Relaxed structures from a DFT study of the reaction MoCl5* → MoCl4* + Cl* on Mo(110) precovered with 5.3 NH per nm²

They can include metastable forms and reference structures, such as a clean host or a free molecule. Learned potentials proposed many of the starting structures, and made any amorphous part.

A slab (H6Mo64N6), relaxed in rev-vdW-DF2 with the first 32 atoms held:
76
Lattice="10.9074 0 0 -3.6358 10.2836 0 0 0 25" pbc="T T F"
Mo 0 0 6
Mo 2.727 0 6
Mo 5.454 0 6
Mo 8.181 0 6
Mo -0.909 2.571 6
Mo 1.818 2.571 6
Mo 4.545 2.571 6
Mo 7.272 2.571 6
Mo -1.818 5.142 6
Mo 0.909 5.142 6
Mo 3.636 5.142 6
Mo 6.363 5.142 6
Mo -2.727 7.713 6
Mo 0 7.713 6
Mo 2.727 7.713 6
Mo 5.454 7.713 6
Mo 0.909 1.285 8.226
Mo 3.636 1.285 8.226
Mo 6.363 1.285 8.226
Mo 9.089 1.285 8.226
Mo 0 3.856 8.226
Mo 2.727 3.856 8.226
Mo 5.454 3.856 8.226
Mo 8.181 3.856 8.226
Mo -0.909 6.427 8.226
Mo 1.818 6.427 8.226
Mo 4.545 6.427 8.226
Mo 7.272 6.427 8.226
Mo -1.818 8.998 8.226
Mo 0.909 8.998 8.226
Mo 3.636 8.998 8.226
Mo 6.363 8.998 8.226
Mo 9.976 2.573 10.443
Mo -1.795 5.137 10.445
Mo 0.913 5.138 10.389
Mo 0.012 7.692 10.445
Mo 2.718 7.733 10.442
Mo 4.564 10.271 10.407
Mo 0.003 -0.001 10.467
Mo 1.799 2.575 10.482
Mo 4.558 2.562 10.519
Mo 7.285 2.58 10.502
Mo 6.388 5.139 10.453
Mo 3.625 5.158 10.482
Mo -2.718 7.706 10.461
Mo 5.455 7.711 10.467
Mo -0.897 10.26 10.453
Mo 1.814 10.268 10.502
Mo 0.994 1.238 12.611
Mo 4.614 6.365 12.613
Mo 7.235 6.391 12.583
Mo -0.942 6.45 12.559
Mo -1.795 9.043 12.583
Mo 6.389 8.98 12.647
Mo 6.527 1.17 12.708
Mo 9.157 1.162 12.652
Mo 8.167 3.8 12.729
Mo -0.016 3.933 12.686
Mo 2.662 3.9 12.661
Mo 1.737 6.414 12.685
Mo 0.961 9.028 12.728
Mo 3.778 8.979 12.652
Mo 3.605 1.362 12.751
Mo 5.37 3.861 12.751
N 4.968 0.379 13.945
N 9.71 2.72 13.898
N 6.75 2.903 13.945
N 2.502 7.926 13.894
N 3.932 3.003 13.991
N 1.361 4.82 14.016
H 9.745 2.655 14.922
H 2.571 7.916 14.919
H 5.07 0.386 14.967
H 6.777 2.804 14.967
H 4.013 2.947 15.012
H 1.395 4.797 15.041
